Relaxed crystal structures

ZnGa2SnAs4 (I-4), relaxed in r2SCAN+rVV10:
{"group": "I-4", "cell": {"a": 5.749, "c": 11.467}, "sites": [["Sn", "2a", 0, 0, 0], ["Zn", "2c", 0, 0.5, 0.25], ["Ga", "2b", 0, 0, 0.5], ["Ga", "2d", 0, 0.5, 0.75], ["As", "8g", 0.2615, 0.2624, 0.1315]]}

Ta2Fe4ZnSn (P4/mmm), relaxed in r2SCAN+rVV10:
{"group": "P4/mmm", "cell": {"a": 4.282, "c": 6.103}, "sites": [["Zn", "1a", 0, 0, 0], ["Sn", "1d", 0.5, 0.5, 0.5], ["Ta", "1b", 0, 0, 0.5], ["Ta", "1c", 0.5, 0.5, 0], ["Fe", "4i", 0, 0.5, 0.2425]]}

Ta2Ru4ZnSi (P4/mmm), relaxed in r2SCAN+rVV10:
{"group": "P4/mmm", "cell": {"a": 4.306, "c": 6.098}, "sites": [["Zn", "1a", 0, 0, 0], ["Si", "1d", 0.5, 0.5, 0.5], ["Ta", "1b", 0, 0, 0.5], ["Ta", "1c", 0.5, 0.5, 0], ["Ru", "4i", 0, 0.5, 0.2554]]}

Ta2Fe4ZnSi (P4/mmm), relaxed in r2SCAN+rVV10:
{"group": "P4/mmm", "cell": {"a": 4.094, "c": 5.803}, "sites": [["Zn", "1a", 0, 0, 0], ["Si", "1d", 0.5, 0.5, 0.5], ["Ta", "1b", 0, 0, 0.5], ["Ta", "1c", 0.5, 0.5, 0], ["Fe", "4i", 0, 0.5, 0.2575]]}

ZnAl2GeSb4 (I-4), relaxed in r2SCAN+rVV10:
{"group": "I-4", "cell": {"a": 6.127, "c": 12.211}, "sites": [["Ge", "2a", 0, 0, 0], ["Zn", "2c", 0, 0.5, 0.25], ["Al", "2b", 0, 0, 0.5], ["Al", "2d", 0, 0.5, 0.75], ["Sb", "8g", 0.2451, 0.2514, 0.1277]]}

ZnGa2SiSb4 (I-4), relaxed in r2SCAN+rVV10:
{"group": "I-4", "cell": {"a": 6.059, "c": 12.098}, "sites": [["Si", "2a", 0, 0, 0], ["Zn", "2c", 0, 0.5, 0.25], ["Ga", "2b", 0, 0, 0.5], ["Ga", "2d", 0, 0.5, 0.75], ["Sb", "8g", 0.2428, 0.2475, 0.1262]]}

ZnSnGe4As2 (P-4m2), relaxed in r2SCAN+rVV10:
{"group": "P-4m2", "cell": {"a": 4.074, "c": 11.512}, "sites": [["Zn", "1a", 0, 0, 0], ["As", "2g", 0, 0.5, 0.1156], ["Ge", "2f", 0.5, 0.5, 0.2407], ["Ge", "2g", 0, 0.5, 0.6395], ["Sn", "1d", 0, 0, 0.5]]}

ZnAl2GeSb4 (I-42m), relaxed in r2SCAN+rVV10:
{"group": "I-42m", "cell": {"a": 6.131, "c": 12.198}, "sites": [["Zn", "2a", 0, 0, 0], ["Ge", "2b", 0, 0, 0.5], ["Al", "4d", 0, 0.5, 0.25], ["Sb", "8i", 0.2487, 0.2487, 0.1238]]}

ZnAl2GeSb4 (P2221), relaxed in r2SCAN+rVV10:
{"group": "P222_1", "cell": {"a": 6.123, "b": 12.22, "c": 6.123}, "sites": [["Zn", "2c", 0, 0.1238, 0.25], ["Ge", "2d", 0.5, 0.8772, 0.25], ["Al", "2c", 0, 0.6268, 0.25], ["Al", "2d", 0.5, 0.3732, 0.25], ["Sb", "2a", 0.2415, 0, 0], ["Sb", "2b", 0.2467, 0.5, 0], ["Sb", "4e", 0.2455, 0.2468, 0.4987]]}

ZnAl2GeSb4 (Pmn21), relaxed in r2SCAN+rVV10:
{"group": "Pmn2_1", "cell": {"a": 8.632, "b": 7.46, "c": 7.12}, "sites": [["Al", "4b", 0.2481, 0.3321, 0], ["Zn", "2a", 0, 0.1603, 0.5], ["Ge", "2a", 0, 0.8292, -0.0001], ["Sb", "2a", 0, 0.831, 0.3727], ["Sb", "2a", 0, 0.1609, 0.8699], ["Sb", "4b", 0.2473, 0.3312, 0.3758]]}
